Relaxed point defects in NdSb3Se6 (P21/m)

Each is one defect in a periodic cell, named by the atoms that it adds and removes. Nearby atoms may have rearranged, and its site needn't be the most stable one. Unless it was free, the lattice is the bulk crystal's, which may come from another functional.

Na in place of one Sb atom (NaNd6Sb17Se36, charge -2), relaxed in r2SCAN+rVV10:
60
Lattice="12.0259 0 0.2899 0 12.045 0 -3.0856 0 11.6801" pbc="T T T"
Nd 2.148 1.011 0.429
Nd 2.117 9.061 0.449
Nd 2.115 5.016 0.451
Se 4.431 3.016 0.752
Se 4.426 7.027 0.775
Se 4.432 11.037 0.75
Se 11.233 1.003 1.603
Se 11.212 5.038 1.586
Se 11.214 9.013 1.588
Sb 6.647 1.008 1.98
Sb 6.642 5.013 1.959
Sb 6.645 9.048 1.961
Se 8.315 3.015 2.608
Se 8.301 7.028 2.6
Se 8.318 11.042 2.608
Se 1.942 2.983 2.737
Se 1.929 7.033 2.705
Se 1.947 11.077 2.741
Sb -0.526 7.02 3.532
Sb -0.516 2.931 3.634
Sb -0.512 11.108 3.632
Na 2.859 0.994 4.969
Se 5.875 1.01 5.089
Se 6.003 5.036 5.106
Se 6.009 9.035 5.108
Sb 2.783 4.991 5.204
Sb 2.794 9.059 5.204
Se -0.018 1.001 5.405
Se 0.074 5.007 5.429
Se 0.083 9.041 5.425
Se 8.851 3.032 6.544
Se 8.858 11.036 6.544
Se 8.898 7.033 6.565
Sb 6.067 3.011 6.876
Se 3.004 7.024 6.907
Sb 6.226 7.03 6.886
Sb 6.079 11.051 6.88
Se 3.1 3.14 6.961
Se 3.106 10.901 6.969
Sb 9.463 1.011 8.301
Sb 9.486 4.983 8.407
Sb 9.489 9.076 8.417
Se 6.991 1.005 9.213
Se 6.999 5.016 9.216
Se 6.999 9.041 9.217
Se 0.613 1.007 9.331
Se 0.601 5.017 9.378
Se 0.601 9.033 9.377
Sb 2.291 3.017 9.938
Sb 2.29 11.036 9.936
Sb 2.264 7.025 9.999
Se -2.311 3.017 10.345
Se -2.29 7.036 10.333
Se -2.314 11.048 10.344
Se 4.512 1.01 11.211
Se 4.497 5.022 11.19
Se 4.495 9.043 11.189
Nd 6.815 7.025 11.536
Nd 6.803 3.011 11.552
Nd 6.802 11.037 11.551

Na in place of one Sb atom (NaNd6Sb17Se36), loosely relaxed in r2SCAN+rVV10:
60
Lattice="12.0259 0 0.2899 0 12.045 0 -3.0856 0 11.6801" pbc="T T T"
Nd 2.111 1.008 0.393
Nd 2.101 5.011 0.418
Nd 2.098 9.056 0.414
Se 4.427 2.997 0.762
Se 4.448 7.026 0.763
Se 4.425 11.046 0.759
Se 11.239 1.004 1.637
Se 11.219 5.045 1.664
Se 11.22 8.998 1.663
Sb 6.615 5.034 1.936
Sb 6.615 9.024 1.942
Sb 6.748 1.002 2.309
Se 8.354 3.042 2.627
Se 8.283 7.028 2.588
Se 8.356 11.007 2.645
Se 1.923 3.01 2.752
Se 1.919 7.028 2.752
Se 1.925 11.046 2.754
Sb -0.552 3.021 3.597
Sb -0.563 7.021 3.566
Sb -0.548 11.022 3.603
Se 5.943 1.013 4.928
Sb 2.691 1.003 5.109
Sb 2.741 5.003 5.106
Se 5.952 5.059 5.063
Sb 2.742 9.043 5.109
Se 5.945 9 5.082
Se 0.037 1.002 5.445
Se 0.065 5.013 5.435
Se 0.062 9.031 5.437
Se 8.97 3.049 6.533
Se 8.967 11.006 6.537
Se 8.89 7.025 6.556
Sb 6.381 3.078 6.762
Sb 6.383 10.969 6.797
Se 3.012 3.005 6.868
Se 2.978 7.02 6.873
Sb 6.228 7.025 6.879
Se 3.01 11.044 6.867
Sb 9.501 4.97 8.38
Sb 9.501 9.081 8.378
Na 9.833 1.006 8.465
Se 6.993 4.965 9.161
Se 6.988 9.084 9.151
Se 0.585 1.008 9.337
Se 0.609 5.033 9.347
Se 0.605 9.024 9.346
Se 6.467 0.985 9.435
Sb 2.245 3.025 9.969
Sb 2.284 7.026 9.977
Sb 2.237 11.033 9.965
Se -2.324 11.034 10.35
Se -2.316 3.025 10.354
Se -2.347 7.031 10.367
Se 4.655 1.016 11.046
Se 4.515 5.007 11.193
Se 4.519 9.054 11.202
Nd 6.79 7.021 11.539
Nd 6.845 3.031 11.588
Nd 6.841 11.016 11.606

Na in place of one Sb atom (NaNd6Sb17Se36), relaxed in HSE06:
60
Lattice="12.0259 0 0.2899 0 12.045 0 -3.0856 0 11.6801" pbc="T T T"
Nd 2.157 1.017 0.396
Nd 2.129 5.03 0.418
Nd 2.256 9.057 0.399
Se 4.448 3.015 0.703
Se 4.477 11.052 0.715
Se 4.452 7.017 0.757
Se 11.278 0.984 1.564
Se 11.236 5.025 1.608
Se 11.342 9.139 1.596
Sb 6.72 1.031 1.961
Sb 6.701 5.017 1.983
Sb 6.685 9.06 1.967
Se 8.348 3.021 2.622
Se 8.325 7.04 2.604
Se 2.006 11.044 2.65
Se 8.347 11.052 2.591
Se 1.972 3.039 2.666
Se 1.934 7.025 2.651
Sb -0.475 10.875 3.294
Sb -0.512 7.049 3.461
Sb -0.435 3.051 3.58
Na 3.096 0.791 4.7
Se 6.028 0.971 5.149
Sb 2.602 5.009 5.056
Se 5.887 4.973 5.19
Sb 2.796 8.967 5.201
Se 6.027 8.988 5.168
Se -0.032 5.129 5.283
Se 0.094 9.027 5.282
Se 0.428 1.694 5.773
Se 2.355 2.827 6.626
Se 8.827 3.04 6.692
Se 8.812 7.011 6.671
Se 8.85 11.029 6.656
Sb 6.25 2.947 6.888
Se 2.886 6.908 6.866
Sb 6.178 6.987 6.919
Se 3.115 10.817 6.901
Sb 6.066 10.988 6.904
Sb 9.423 9.076 8.442
Sb 9.457 0.941 8.486
Sb 9.435 5.062 8.584
Se 7.004 1.017 9.282
Se 6.974 5.015 9.323
Se 6.987 9.028 9.301
Se 0.606 0.981 9.364
Se 0.577 5.041 9.374
Se 0.625 9.028 9.358
Sb 2.205 3.01 9.94
Sb 2.291 11.02 9.944
Sb 2.25 7.017 10.004
Se -2.328 3.027 10.381
Se -2.369 7.068 10.444
Se -2.324 11.041 10.353
Se 4.51 1.041 11.211
Se 4.501 5.016 11.236
Se 4.506 9.048 11.228
Nd 6.774 11.088 11.521
Nd 6.804 3.005 11.589
Nd 6.731 7.003 11.566

Na in place of one Sb atom (NaNd6Sb17Se36, charge -2), relaxed in HSE06:
60
Lattice="12.0259 0 0.2899 0 12.045 0 -3.0856 0 11.6801" pbc="T T T"
Nd 2.14 1.012 0.41
Nd 2.102 5.02 0.43
Nd 2.101 9.058 0.429
Se 4.414 3.02 0.724
Se 4.415 11.035 0.724
Se 4.412 7.027 0.756
Se 11.25 1.003 1.587
Se 11.216 5.046 1.568
Se 11.213 9.004 1.571
Sb 6.682 5.016 1.943
Sb 6.686 9.049 1.945
Sb 6.681 1.011 1.952
Se 8.322 3.013 2.587
Se 1.918 7.033 2.64
Se 8.311 7.03 2.58
Se 8.324 11.05 2.587
Se 1.944 2.986 2.68
Se 1.947 11.076 2.683
Sb -0.505 7.017 3.472
Sb -0.476 2.925 3.591
Sb -0.473 11.111 3.592
Na 2.874 0.991 4.949
Se 5.925 1.01 5.148
Sb 2.781 5.012 5.188
Se 6.043 5.035 5.161
Sb 2.789 9.038 5.189
Se 6.048 9.033 5.162
Se -0.025 1 5.333
Se 0.105 5.009 5.349
Se 0.113 9.039 5.344
Se 8.814 3.025 6.625
Se 8.871 7.031 6.648
Se 8.821 11.042 6.624
Sb 6.045 3.02 6.892
Se 3.097 3.185 6.918
Se 2.972 7.024 6.872
Sb 6.235 7.03 6.905
Se 3.101 10.855 6.927
Sb 6.059 11.041 6.895
Sb 9.404 1.013 8.349
Sb 9.452 4.979 8.464
Sb 9.456 9.082 8.473
Se 0.605 1.007 9.345
Se 6.988 1.004 9.278
Se 7.002 5.014 9.27
Se 7.003 9.04 9.271
Se 0.595 5.02 9.39
Se 0.595 9.03 9.39
Sb 2.25 3.019 9.96
Sb 2.234 7.025 10.012
Sb 2.248 11.034 9.96
Se -2.29 7.036 10.336
Se -2.319 3.024 10.361
Se -2.323 11.043 10.359
Se 4.528 1.011 11.224
Se 4.515 5.024 11.211
Se 4.512 9.042 11.21
Nd 6.834 7.023 11.547
Nd 6.817 3.012 11.568
Nd 6.816 11.035 11.568

Na in place of one Sb atom (NaNd6Sb17Se36, charge -1, atomic moments summing to 0.7 μB), relaxed in HSE06:
60
Lattice="12.0259 0 0.2899 0 12.045 0 -3.0856 0 11.6801" pbc="T T T"
Nd 2.166 1.007 0.398
Nd 2.141 5.016 0.431
Nd 2.141 9.052 0.43
Se 4.437 3.01 0.717
Se 4.442 7.021 0.748
Se 4.438 11.035 0.718
Se 11.266 1 1.56
Se 11.243 5.035 1.566
Se 11.246 9.005 1.563
Sb 6.692 0.999 1.974
Sb 6.682 5.002 1.964
Sb 6.686 9.041 1.967
Se 8.341 3.005 2.603
Se 1.956 7.029 2.641
Se 8.319 7.02 2.592
Se 8.344 11.042 2.603
Se 1.983 2.979 2.667
Se 1.989 11.076 2.672
Sb -0.479 7.015 3.428
Sb -0.441 2.92 3.55
Sb -0.432 11.106 3.56
Na 2.902 0.99 4.903
Se 5.938 1.008 5.146
Sb 2.777 5.004 5.185
Se 6.028 5.036 5.162
Sb 2.788 9.042 5.188
Se 6.029 9.032 5.164
Se -0.013 0.997 5.306
Se 0.086 4.98 5.325
Se 0.094 9.054 5.325
Se 8.816 3.04 6.64
Se 8.812 11.042 6.642
Se 8.857 7.038 6.656
Sb 6.046 3.022 6.891
Se 3.087 3.167 6.904
Se 2.939 7.021 6.862
Sb 6.228 7.033 6.911
Se 3.087 10.871 6.913
Sb 6.049 11.042 6.897
Sb 9.386 1.026 8.365
Sb 9.427 4.993 8.493
Sb 9.425 9.091 8.487
Se 0.604 0.997 9.328
Se 6.97 1.005 9.286
Se 6.975 5.018 9.283
Se 6.975 9.04 9.285
Se 0.592 5.012 9.38
Se 0.59 9.02 9.381
Sb 2.252 3.014 9.941
Sb 2.249 11.029 9.941
Sb 2.236 7.02 9.996
Se -2.329 3.03 10.379
Se -2.308 7.032 10.383
Se -2.332 11.036 10.384
Se 4.509 1.004 11.233
Se 4.493 5.015 11.223
Se 4.494 9.035 11.225
Nd 6.789 3.01 11.563
Nd 6.797 7.023 11.552
Nd 6.789 11.035 11.565
